Relaxed structures from a DFT study of CO adsorbed on Si-terminated IrSi(011) (axes b < a < c)

They can include metastable forms and reference structures, such as a clean host or a free molecule. Learned potentials proposed many of the starting structures, and made any amorphous part.

A slab (CIr48OSi48), relaxed in rev-vdW-DF2 with the first 48 atoms held:
98
Lattice="13.176 0 0 -5.5698 11.9409 0 0 0 22.5" pbc="T T F"
Si 6.923 2.416 6
Si -0.296 2.818 6
Si 2.237 5.401 6
Si 8.194 5.803 6
Si -2.449 8.386 6
Si 3.507 8.788 6
Si 6.04 11.371 6
Si -1.179 11.774 6
Ir 0.398 0.6 6.788
Ir 4.62 2.107 6.788
Ir 8.888 3.585 6.788
Ir -0.066 5.092 6.788
Ir 4.201 6.571 6.788
Ir 8.423 8.078 6.788
Ir -0.485 9.556 6.788
Ir 3.737 11.063 6.788
Ir 6.696 0.194 7.05
Ir 10.963 1.672 7.05
Ir 2.009 3.179 7.05
Ir 6.277 4.657 7.05
Ir -2.677 6.164 7.05
Ir 1.59 7.643 7.05
Ir 5.812 9.15 7.05
Ir -3.096 10.628 7.05
Si 2.703 0.961 7.837
Si 8.66 1.364 7.837
Si 11.193 3.947 7.837
Si 3.973 4.349 7.837
Si 6.506 6.932 7.837
Si -0.713 7.334 7.837
Si 1.82 9.917 7.837
Si 7.777 10.319 7.837
Si 12.434 0.724 8.916
Si 5.215 1.126 8.916
Si 7.747 3.709 8.916
Si 0.528 4.111 8.916
Si 3.061 6.694 8.916
Si 9.018 7.096 8.916
Si -1.625 9.68 8.916
Si 4.331 10.082 8.916
Ir 10.131 0.415 9.704
Ir 1.222 1.894 9.704
Ir 5.444 3.401 9.704
Ir 9.712 4.879 9.704
Ir 0.758 6.386 9.704
Ir 5.025 7.864 9.704
Ir -3.929 9.371 9.704
Ir 0.339 10.849 9.704
Ir 7.531 1.508 9.926
Ir -1.383 2.974 9.904
Ir 2.841 4.492 9.911
Ir 7.113 5.964 9.906
Ir -1.846 7.477 9.913
Ir 2.428 8.953 9.918
Ir 6.642 10.459 9.914
Ir -2.259 11.931 9.914
Si 3.52 2.272 10.735
Si -1.166 5.251 10.734
Si 4.826 5.642 10.741
Si 7.316 8.243 10.745
Si 0.136 8.624 10.747
Si -4.552 11.607 10.743
Si 9.483 2.668 10.784
Si 2.628 11.23 10.752
Si 0.101 2.143 11.87
Si 6.184 2.498 11.869
Si 8.599 5.108 11.887
Si 1.467 5.5 11.88
Si 3.926 8.123 11.882
Si -3.226 8.479 11.879
Si -0.757 11.103 11.879
Si 5.261 11.454 11.874
Ir 6.858 0.293 12.602
Ir 10.948 1.882 12.563
Ir 2.167 3.273 12.571
Ir 6.304 4.837 12.586
Ir -2.521 6.248 12.571
Ir 1.62 7.836 12.606
Ir 5.977 9.25 12.605
Ir -3.072 10.82 12.595
Ir 4.216 1.355 12.794
Ir -0.47 4.335 12.803
Ir 3.698 5.877 12.802
Ir 8.015 7.317 12.798
Ir -0.992 8.859 12.809
Ir 3.319 10.304 12.82
Ir 7.489 11.849 12.798
Ir 8.349 2.889 13.194
Si 9.133 0.623 13.436
Si 1.868 1.068 13.406
Si 4.41 3.635 13.385
Si 10.415 4.06 13.439
Si -0.265 6.624 13.402
Si 5.678 7.036 13.417
Si 8.229 9.605 13.414
Si 0.983 10.021 13.439
C 7.576 3.059 14.909
O 7.146 3.188 15.974

A slab (CIr48OSi48), relaxed in rev-vdW-DF2 with the first 48 atoms held:
98
Lattice="13.176 0 0 -5.5698 11.9409 0 0 0 22.5" pbc="T T F"
Si 6.923 2.416 6
Si -0.296 2.818 6
Si 2.237 5.401 6
Si 8.194 5.803 6
Si -2.449 8.386 6
Si 3.507 8.788 6
Si 6.04 11.371 6
Si -1.179 11.774 6
Ir 0.398 0.6 6.788
Ir 4.62 2.107 6.788
Ir 8.888 3.585 6.788
Ir -0.066 5.092 6.788
Ir 4.201 6.571 6.788
Ir 8.423 8.078 6.788
Ir -0.485 9.556 6.788
Ir 3.737 11.063 6.788
Ir 6.696 0.194 7.05
Ir 10.963 1.672 7.05
Ir 2.009 3.179 7.05
Ir 6.277 4.657 7.05
Ir -2.677 6.164 7.05
Ir 1.59 7.643 7.05
Ir 5.812 9.15 7.05
Ir -3.096 10.628 7.05
Si 2.703 0.961 7.837
Si 8.66 1.364 7.837
Si 11.193 3.947 7.837
Si 3.973 4.349 7.837
Si 6.506 6.932 7.837
Si -0.713 7.334 7.837
Si 1.82 9.917 7.837
Si 7.777 10.319 7.837
Si 12.434 0.724 8.916
Si 5.215 1.126 8.916
Si 7.747 3.709 8.916
Si 0.528 4.111 8.916
Si 3.061 6.694 8.916
Si 9.018 7.096 8.916
Si -1.625 9.68 8.916
Si 4.331 10.082 8.916
Ir 10.131 0.415 9.704
Ir 1.222 1.894 9.704
Ir 5.444 3.401 9.704
Ir 9.712 4.879 9.704
Ir 0.758 6.386 9.704
Ir 5.025 7.864 9.704
Ir -3.929 9.371 9.704
Ir 0.339 10.849 9.704
Ir 7.524 1.507 9.918
Ir -1.379 2.974 9.906
Ir 2.843 4.498 9.918
Ir 7.119 5.979 9.931
Ir 2.43 8.943 9.916
Ir 6.647 10.463 9.92
Ir -2.258 11.937 9.916
Ir -1.85 7.462 9.977
Si 3.509 2.283 10.748
Si 9.507 2.656 10.729
Si -1.154 5.245 10.722
Si 7.332 8.243 10.743
Si 2.631 11.23 10.746
Si 4.827 5.635 10.757
Si 0.153 8.624 10.751
Si -4.549 11.618 10.752
Si 0.119 2.194 11.88
Si 6.138 2.523 11.881
Si 8.607 5.168 11.854
Si 1.454 5.526 11.884
Si 3.932 8.119 11.886
Si -3.219 8.515 11.875
Si -0.759 11.122 11.884
Si 5.273 11.442 11.876
Ir 6.864 0.304 12.599
Ir 10.992 1.851 12.568
Ir 2.158 3.316 12.602
Ir 6.32 4.861 12.612
Ir 1.633 7.848 12.632
Ir 6.026 9.214 12.563
Ir -3.064 10.849 12.608
Ir 4.203 1.375 12.811
Ir 8.384 2.892 12.786
Ir -0.517 4.397 12.817
Ir 3.699 5.88 12.821
Ir -0.985 8.869 12.793
Ir 3.339 10.307 12.8
Ir 7.498 11.875 12.81
Ir -2.616 6.309 12.892
Ir 8.03 7.375 13.078
Si 9.118 0.649 13.407
Si 1.867 1.105 13.419
Si 4.425 3.65 13.428
Si 10.362 3.991 13.41
Si 0.989 10.038 13.418
Si -0.239 6.654 13.453
Si 5.665 7.029 13.458
Si 8.234 9.695 13.452
C 9.421 6.773 14.481
O 9.435 6.786 15.661

A slab (CIr48OSi48), relaxed in rev-vdW-DF2 with the first 48 atoms held:
98
Lattice="13.176 0 0 -5.5698 11.9409 0 0 0 22.5" pbc="T T F"
Si 6.923 2.416 6
Si -0.296 2.818 6
Si 2.237 5.401 6
Si 8.194 5.803 6
Si -2.449 8.386 6
Si 3.507 8.788 6
Si 6.04 11.371 6
Si -1.179 11.774 6
Ir 0.398 0.6 6.788
Ir 4.62 2.107 6.788
Ir 8.888 3.585 6.788
Ir -0.066 5.092 6.788
Ir 4.201 6.571 6.788
Ir 8.423 8.078 6.788
Ir -0.485 9.556 6.788
Ir 3.737 11.063 6.788
Ir 6.696 0.194 7.05
Ir 10.963 1.672 7.05
Ir 2.009 3.179 7.05
Ir 6.277 4.657 7.05
Ir -2.677 6.164 7.05
Ir 1.59 7.643 7.05
Ir 5.812 9.15 7.05
Ir -3.096 10.628 7.05
Si 2.703 0.961 7.837
Si 8.66 1.364 7.837
Si 11.193 3.947 7.837
Si 3.973 4.349 7.837
Si 6.506 6.932 7.837
Si -0.713 7.334 7.837
Si 1.82 9.917 7.837
Si 7.777 10.319 7.837
Si 12.434 0.724 8.916
Si 5.215 1.126 8.916
Si 7.747 3.709 8.916
Si 0.528 4.111 8.916
Si 3.061 6.694 8.916
Si 9.018 7.096 8.916
Si -1.625 9.68 8.916
Si 4.331 10.082 8.916
Ir 10.131 0.415 9.704
Ir 1.222 1.894 9.704
Ir 5.444 3.401 9.704
Ir 9.712 4.879 9.704
Ir 0.758 6.386 9.704
Ir 5.025 7.864 9.704
Ir -3.929 9.371 9.704
Ir 0.339 10.849 9.704
Ir 7.528 1.507 9.916
Ir -1.376 2.98 9.915
Ir 2.84 4.493 9.915
Ir 7.111 5.965 9.91
Ir -1.846 7.478 9.915
Ir 2.435 8.954 9.917
Ir -2.257 11.929 9.913
Ir 6.64 10.443 10.014
Si 3.514 2.275 10.749
Si -1.173 5.261 10.745
Si 4.824 5.639 10.734
Si 7.335 8.228 10.744
Si 2.631 11.235 10.74
Si 9.51 2.659 10.755
Si 0.139 8.624 10.751
Si -4.523 11.611 10.75
Si 0.122 2.162 11.885
Si 6.153 2.504 11.883
Si 8.614 5.166 11.878
Si 1.459 5.51 11.884
Si 3.951 8.163 11.877
Si -3.211 8.509 11.87
Si -0.75 11.117 11.879
Si 5.271 11.489 11.875
Ir 6.862 0.3 12.593
Ir 10.998 1.876 12.611
Ir 2.173 3.3 12.597
Ir 6.319 4.833 12.584
Ir -2.525 6.296 12.594
Ir 1.634 7.842 12.602
Ir -3.034 10.838 12.624
Ir 4.21 1.366 12.814
Ir 8.39 2.91 12.817
Ir -0.482 4.359 12.812
Ir 3.714 5.891 12.797
Ir 7.994 7.379 12.834
Ir -0.979 8.869 12.817
Ir 3.305 10.344 12.828
Ir 7.522 11.852 12.791
Ir 5.916 9.346 13.016
Si 9.106 0.689 13.419
Si 1.871 1.088 13.421
Si 4.426 3.644 13.409
Si 10.362 4.079 13.418
Si -0.258 6.637 13.418
Si 5.706 6.968 13.403
Si 0.982 10.032 13.433
Si 8.327 9.63 13.467
C 5.375 9.707 14.761
O 5.089 9.925 15.862
